Relaxed structures: Hf5Ga2C3

One point defect at a time was put into Hf5Ga2C3: Hf vacancy (site 3 of 3); Hf interstitial. The perfect cell has 30 atoms. Its lattice was held, and the atoms relaxed.

Hf5Ga2C3 (P-1), relaxed in PBEsol:
{"group": "P-1", "cell": {"a": 3.262, "b": 3.262, "c": 16.612, "alpha": 95.62, "beta": 90.0, "gamma": 120.0}, "sites": [["C", "1f", 0.5, 0, 0.5], ["C", "2i", 0.3613, 0.7223, 0.0834], ["Ga", "2i", 0.0966, 0.1933, 0.2901], ["Hf", "1a", 0, 0, 0], ["Hf", "2i", 0.1918, 0.3834, 0.5751], ["Hf", "2i", 0.2819, 0.564, 0.846]]}

A neutral Hf vacancy (site 3 of 3) in Hf5Ga2C3 (P-1), 30-atom cell, relaxed in PBEsol:
29
Lattice="4.8929 2.8249 -0.0007 0.0001 5.6498 -0.0004 -0.0019 -1.8843 16.5058" pbc="T T T"
C -0.001 1.883 1.414
C 3.261 1.883 1.372
C 1.63 4.708 1.414
Hf 1.622 0.937 2.56
Hf 0.008 3.762 2.56
Hf 3.262 3.776 2.56
Ga 1.641 2.819 4.778
Ga 4.882 2.819 4.778
Ga 3.262 5.66 4.78
Hf 1.635 0.938 6.98
Hf 3.262 3.772 6.979
Hf 4.888 6.588 6.979
C 3.262 1.865 8.209
C 1.646 4.716 8.208
C 4.877 4.716 8.207
Hf 0 -0.001 9.418
Hf 1.631 2.824 9.418
Hf 3.262 5.649 9.537
Ga 1.203 1.186 11.698
Ga 3.26 3.27 11.696
Ga 0.428 4.015 11.696
Hf 1.628 2.824 14.02
Hf 4.89 2.824 14.019
C 0.094 1.827 15.206
C 3.259 1.994 15.206
C 1.532 4.651 15.206
Hf 1.665 0.919 16.49
Hf 3.259 3.808 16.49
Hf 4.854 6.569 16.489

A neutral Hf interstitial in Hf5Ga2C3 (P-1), 30-atom cell, relaxed in PBEsol:
31
Lattice="4.8929 2.8249 -0.0002 0 5.6498 -0.0004 0 -1.8843 16.5058" pbc="T T T"
C 3.42 1.918 1.241
C 0.17 1.941 1.253
C 1.777 4.766 1.253
Hf 1.813 0.997 2.45
Hf 0.133 3.822 2.449
Hf 3.42 3.79 2.361
Ga 0.715 0.101 4.797
Ga 3.42 1.98 4.808
Ga 1.232 2.926 4.796
Hf 3.42 4.981 4.799
Hf 1.819 0.997 7.135
Hf 0.127 3.822 7.135
Hf 3.42 3.783 7.218
C 0.166 1.941 8.397
C 3.42 1.909 8.413
C 1.781 4.766 8.397
Hf 0.166 0.051 9.613
Hf 1.781 2.876 9.613
Hf 3.42 5.69 9.633
Ga 1.78 0.996 11.753
Ga 0.166 3.82 11.753
Ga 3.42 3.801 11.754
Hf 0.158 0.05 13.901
Hf 1.789 2.875 13.901
Hf 3.42 5.7 13.898
C 0.157 1.934 15.054
C 3.42 1.933 15.055
C 1.79 4.759 15.054
Hf 1.78 0.994 16.417
Hf 0.167 3.819 16.417
Hf 3.42 3.813 16.41
